Relaxed structures: Pnma Ni2Si(100) on P4/nmm BiOI(001)

5 cells of Ni2Si(100) on 8 of BiOI(001), with [011] along [100]; the film is strained by +2.1% and −3.4% in the plane and +1.2% along its normal. The learned potential PET-MAD placed the film on the substrate, for up to three pairs of terminations. DFT then relaxed up to 6 Å on each side of the interface, with the rest of the substrate held and the rest of the film rigid, and the same atoms of each slab alone.

The interface (32 Bi, 32 I, 100 Ni, 32 O and 50 Si atoms), relaxed in r2SCAN+rVV10:
246
Lattice="7.9895 0 0 0 15.979 0 0 0 43.2" pbc="T T F"
I 1.996 0.003 6.853
I 5.991 0.003 6.853
I 1.996 3.998 6.853
I 5.991 3.998 6.853
I 1.996 7.993 6.853
I 5.991 7.993 6.853
I 1.996 11.988 6.853
I 5.991 11.988 6.853
Bi 3.992 1.995 8.71
Bi 7.986 1.995 8.71
Bi 3.992 5.989 8.71
Bi 7.986 5.989 8.71
Bi 3.992 9.984 8.71
Bi 7.986 9.984 8.71
Bi 3.992 13.979 8.71
Bi 7.986 13.979 8.71
O 0 0 9.928
O 3.995 0 9.928
O 1.997 1.996 9.927
O 5.992 1.996 9.927
O 0 3.994 9.928
O 3.995 3.994 9.928
O 1.997 5.99 9.927
O 5.992 5.99 9.927
O 0 7.989 9.928
O 3.995 7.989 9.928
O 1.997 9.985 9.927
O 5.992 9.985 9.927
O 0 11.984 9.928
O 3.995 11.984 9.928
O 1.997 13.98 9.927
O 5.992 13.98 9.927
Bi 1.997 0 11.148
Bi 5.992 0 11.148
Bi 1.997 3.995 11.148
Bi 5.992 3.995 11.148
Bi 1.997 7.989 11.148
Bi 5.992 7.989 11.148
Bi 1.997 11.984 11.148
Bi 5.992 11.984 11.148
I 0 1.997 12.991
I 3.995 1.997 12.991
I 0 5.992 12.991
I 3.995 5.992 12.991
I 0 9.987 12.991
I 3.995 9.987 12.991
I 0 13.982 12.991
I 3.995 13.982 12.991
I 1.997 0 16.092
I 5.992 0 16.092
I 1.997 3.995 16.092
I 5.992 3.995 16.092
I 1.997 7.989 16.092
I 5.992 7.989 16.092
I 1.997 11.984 16.092
I 5.992 11.984 16.092
Bi 0 1.997 17.935
Bi 3.995 1.997 17.935
Bi 0 5.992 17.935
Bi 3.995 5.992 17.935
Bi 0 9.987 17.935
Bi 3.995 9.987 17.935
Bi 0 13.982 17.935
Bi 3.995 13.982 17.935
O 5.993 1.987 19.143
O 0.012 3.999 19.148
O 5.988 5.995 19.139
O 3.979 7.999 19.144
O 0.012 15.961 19.146
O 4.004 0 19.163
O 2.017 2.002 19.151
O 3.989 3.991 19.151
O 1.986 5.988 19.154
O 7.984 7.989 19.164
O 1.988 9.994 19.16
O 6 10.009 19.16
O 0.001 11.968 19.18
O 3.995 12.007 19.18
O 2.001 13.969 19.155
O 5.991 13.966 19.159
Bi 5.989 0.008 20.375
Bi 2.002 3.999 20.351
Bi 5.982 3.999 20.369
Bi 2.009 7.999 20.364
Bi 5.999 7.967 20.38
Bi 1.988 11.991 20.377
Bi 5.994 11.988 20.355
Bi 1.984 15.959 20.362
I 0.087 1.968 22.139
I 3.949 6.008 22.196
I 3.996 9.999 22.153
I 0.019 13.969 22.226
I 7.828 5.913 22.298
I 3.943 14.129 22.32
I 4.176 2.092 22.363
I 0.025 9.82 22.379
Ni 5.295 2.298 24.957
Ni 7 5.501 24.965
Ni 0.539 8.733 24.956
Ni 3.772 15.03 24.983
Si 2.606 7.697 25.14
Si 7.359 1.287 25.163
Si 1.085 4.427 25.161
Si 4.219 10.858 25.177
Ni 2.161 11.897 25.157
Si 5.87 14.005 25.184
Si 5.113 4.434 25.574
Ni 3.016 5.502 25.637
Si 6.705 7.623 25.616
Si 1.898 14.025 25.64
Si 3.496 1.185 25.652
Ni 1.383 2.238 25.677
Ni 4.597 8.669 25.693
Si 0.293 10.832 25.675
Ni 6.18 11.839 25.68
Ni 7.797 15.097 25.673
Ni 5.594 0.159 26.191
Ni 7.191 3.38 26.18
Ni 0.825 6.586 26.207
Ni 2.407 9.761 26.229
Ni 4.03 12.958 26.265
Ni 1.911 0.015 26.715
Ni 3.507 3.223 26.665
Ni 5.127 6.409 26.683
Ni 6.715 9.598 26.717
Ni 0.298 12.834 26.706
Ni 7.679 1.143 27.437
Si 5.591 2.174 27.411
Ni 1.294 4.332 27.436
Si 7.203 5.37 27.418
Ni 2.9 7.524 27.425
Si 0.809 8.565 27.436
Si 4 14.961 27.442
Ni 4.499 10.706 27.459
Si 2.424 11.758 27.497
Ni 6.091 13.921 27.463
Si 1.629 2.17 27.935
Si 3.237 5.356 27.897
Si 6.428 11.751 27.943
Si 0.031 14.955 27.942
Si 4.834 8.541 27.95
Ni 3.691 1.139 28.128
Ni 5.296 4.322 28.106
Ni 6.899 7.512 28.125
Ni 0.507 10.723 28.134
Ni 2.098 13.914 28.136
Ni 5.901 0.039 28.733
Ni 7.498 3.229 28.73
Ni 1.125 6.419 28.736
Ni 2.712 9.608 28.743
Ni 4.313 12.804 28.755
Ni 1.4 0.289 29.208
Ni 3.004 3.485 29.196
Ni 4.593 6.661 29.201
Ni 6.204 9.864 29.21
Ni 7.798 13.066 29.213
Ni 5.259 2.348 29.763
Ni 6.859 5.539 29.764
Ni 0.47 8.734 29.772
Ni 2.065 11.932 29.794
Ni 3.663 15.131 29.773
Si 7.322 1.319 29.987
Si 0.933 4.51 29.984
Si 2.533 7.702 29.988
Si 4.131 10.898 29.991
Si 5.727 14.104 29.99
Si 3.337 1.317 30.405
Si 4.935 4.513 30.405
Si 6.533 7.709 30.405
Si 0.141 10.905 30.405
Si 1.739 14.1 30.405
Ni 1.269 2.348 30.61
Ni 2.866 5.544 30.61
Ni 4.464 8.739 30.61
Ni 6.062 11.935 30.61
Ni 7.66 15.131 30.61
Ni 5.409 0.259 31.218
Ni 7.006 3.454 31.218
Ni 0.615 6.65 31.218
Ni 2.213 9.846 31.218
Ni 3.811 13.042 31.218
Ni 1.934 0.018 31.649
Ni 3.532 3.214 31.649
Ni 5.13 6.41 31.649
Ni 6.728 9.605 31.649
Ni 0.336 12.801 31.649
Ni 7.658 1.146 32.233
Ni 1.266 4.342 32.233
Ni 2.864 7.538 32.233
Ni 4.462 10.734 32.233
Ni 6.06 13.93 32.233
Si 5.6 2.171 32.509
Si 7.198 5.367 32.509
Si 0.806 8.563 32.509
Si 2.404 11.759 32.509
Si 4.002 14.955 32.509
Si 1.564 2.198 32.902
Si 3.162 5.393 32.902
Si 4.76 8.589 32.902
Si 6.358 11.785 32.902
Si 7.956 14.981 32.902
Ni 3.657 1.149 33.113
Ni 5.255 4.345 33.113
Ni 6.853 7.54 33.113
Ni 0.462 10.736 33.113
Ni 2.059 13.932 33.113
Ni 5.924 0.016 33.678
Ni 7.522 3.212 33.678
Ni 1.13 6.407 33.678
Ni 2.728 9.603 33.678
Ni 4.326 12.799 33.678
Ni 1.459 0.253 34.041
Ni 3.057 3.449 34.041
Ni 4.655 6.644 34.041
Ni 6.253 9.84 34.041
Ni 7.851 13.036 34.041
Ni 5.23 2.362 34.757
Ni 6.828 5.558 34.757
Ni 0.436 8.754 34.757
Ni 2.034 11.95 34.757
Ni 3.632 15.146 34.757
Ni 1.24 2.361 35.315
Ni 2.837 5.557 35.315
Ni 4.435 8.753 35.315
Ni 6.033 11.949 35.315
Ni 7.631 15.145 35.315
Si 7.262 1.348 35.381
Si 0.871 4.544 35.381
Si 2.469 7.74 35.381
Si 4.066 10.935 35.381
Si 5.664 14.131 35.381
Si 3.338 1.312 35.477
Si 4.936 4.508 35.477
Si 6.534 7.704 35.477
Si 0.142 10.9 35.477
Si 1.74 14.096 35.477
Ni 5.369 0.296 36.057
Ni 6.966 3.491 36.057
Ni 0.575 6.687 36.057
Ni 2.173 9.883 36.057
Ni 3.771 13.079 36.057
Ni 1.644 0.162 36.381
Ni 3.242 3.357 36.381
Ni 4.84 6.553 36.381
Ni 6.438 9.749 36.381
Ni 0.046 12.945 36.381

The strained slab of Pnma Ni2Si(100) alone (100 Ni and 50 Si atoms), relaxed in r2SCAN+rVV10:
150
Lattice="7.9895 0 0 0 15.979 0 0 0 25.6" pbc="T T F"
Si 7.471 1.237 7.159
Ni 5.395 2.277 7.172
Si 1.079 4.433 7.159
Ni 6.992 5.472 7.172
Si 2.676 7.629 7.159
Ni 0.601 8.668 7.172
Si 4.275 10.825 7.16
Ni 2.199 11.864 7.172
Si 5.872 14.02 7.159
Ni 3.796 15.059 7.172
Si 3.492 1.229 7.616
Si 5.09 4.425 7.617
Si 6.688 7.621 7.616
Si 0.295 10.817 7.616
Si 1.893 14.012 7.616
Ni 1.424 2.261 7.711
Ni 3.022 5.457 7.711
Ni 4.62 8.653 7.712
Ni 6.217 11.849 7.712
Ni 7.815 15.044 7.712
Ni 5.652 0.151 8.256
Ni 7.251 3.347 8.257
Ni 0.859 6.543 8.256
Ni 2.457 9.739 8.256
Ni 4.054 12.934 8.258
Ni 1.956 -0.001 8.748
Ni 3.554 3.195 8.748
Ni 5.152 6.391 8.748
Ni 6.75 9.587 8.748
Ni 0.359 12.782 8.749
Ni 7.73 1.109 9.462
Si 5.653 2.144 9.517
Ni 1.338 4.305 9.462
Si 7.251 5.34 9.517
Ni 2.936 7.501 9.463
Si 0.86 8.536 9.517
Ni 4.534 10.697 9.463
Si 2.457 11.732 9.517
Ni 6.132 13.893 9.462
Si 4.055 14.928 9.517
Si 1.675 2.139 9.972
Si 3.273 5.334 9.972
Si 4.871 8.53 9.973
Si 6.469 11.726 9.973
Si 0.077 14.922 9.973
Ni 3.736 1.107 10.173
Ni 5.334 4.303 10.173
Ni 6.932 7.499 10.173
Ni 0.54 10.694 10.173
Ni 2.139 13.89 10.172
Ni 5.96 0 10.786
Ni 7.558 3.195 10.786
Ni 1.166 6.391 10.786
Ni 2.764 9.587 10.786
Ni 4.362 12.783 10.786
Ni 1.44 0.26 11.258
Ni 3.037 3.456 11.258
Ni 4.635 6.651 11.258
Ni 6.233 9.847 11.258
Ni 7.831 13.043 11.258
Ni 5.306 2.319 11.825
Ni 6.904 5.515 11.825
Ni 0.513 8.711 11.825
Ni 2.111 11.906 11.825
Ni 3.708 15.102 11.825
Si 7.371 1.288 12.038
Si 0.98 4.484 12.038
Si 2.578 7.68 12.038
Si 4.175 10.876 12.038
Si 5.773 14.072 12.038
Si 3.383 1.29 12.457
Si 4.981 4.486 12.457
Si 6.579 7.682 12.457
Si 0.187 10.878 12.457
Si 1.785 14.073 12.457
Ni 1.314 2.321 12.661
Ni 2.912 5.517 12.661
Ni 4.51 8.712 12.661
Ni 6.108 11.908 12.661
Ni 7.706 15.104 12.661
Ni 5.454 0.232 13.269
Ni 7.052 3.427 13.269
Ni 0.661 6.623 13.269
Ni 2.259 9.819 13.269
Ni 3.856 13.015 13.269
Ni 3.578 3.187 13.7
Ni 5.176 6.383 13.7
Ni 6.773 9.578 13.7
Ni 0.382 12.774 13.7
Ni 1.98 15.97 13.7
Ni 7.703 1.119 14.285
Ni 1.312 4.315 14.285
Ni 2.91 7.511 14.285
Ni 4.508 10.707 14.285
Ni 6.106 13.903 14.285
Si 5.646 2.144 14.56
Si 7.243 5.34 14.56
Si 0.852 8.536 14.56
Si 2.45 11.732 14.56
Si 4.048 14.928 14.56
Si 1.61 2.171 14.953
Si 3.208 5.366 14.953
Si 4.806 8.562 14.953
Si 6.404 11.758 14.953
Si 0.012 14.954 14.953
Ni 3.703 1.122 15.164
Ni 5.301 4.318 15.164
Ni 6.899 7.513 15.164
Ni 0.507 10.709 15.164
Ni 2.105 13.905 15.164
Ni 7.568 3.185 15.73
Ni 1.176 6.38 15.73
Ni 2.774 9.576 15.73
Ni 4.372 12.772 15.73
Ni 5.97 15.968 15.73
Ni 1.505 0.226 16.092
Ni 3.103 3.421 16.092
Ni 4.701 6.617 16.092
Ni 6.299 9.813 16.092
Ni 7.897 13.009 16.092
Ni 5.276 2.335 16.808
Ni 6.874 5.531 16.808
Ni 0.482 8.727 16.808
Ni 2.08 11.923 16.808
Ni 3.678 15.118 16.808
Si 7.308 1.321 17.432
Ni 1.285 2.334 17.366
Si 0.916 4.517 17.432
Ni 2.883 5.53 17.366
Si 2.514 7.713 17.432
Ni 4.481 8.726 17.366
Si 4.112 10.909 17.432
Ni 6.079 11.922 17.366
Si 5.71 14.104 17.432
Ni 7.677 15.118 17.366
Si 3.384 1.285 17.528
Si 4.981 4.481 17.528
Si 6.579 7.677 17.528
Si 0.188 10.873 17.528
Si 1.786 14.069 17.528
Ni 5.414 0.269 18.108
Ni 7.012 3.464 18.108
Ni 0.621 6.66 18.108
Ni 2.219 9.856 18.108
Ni 3.817 13.052 18.108
Ni 1.69 0.135 18.432
Ni 3.288 3.33 18.432
Ni 4.886 6.526 18.432
Ni 6.483 9.722 18.432
Ni 0.092 12.918 18.432
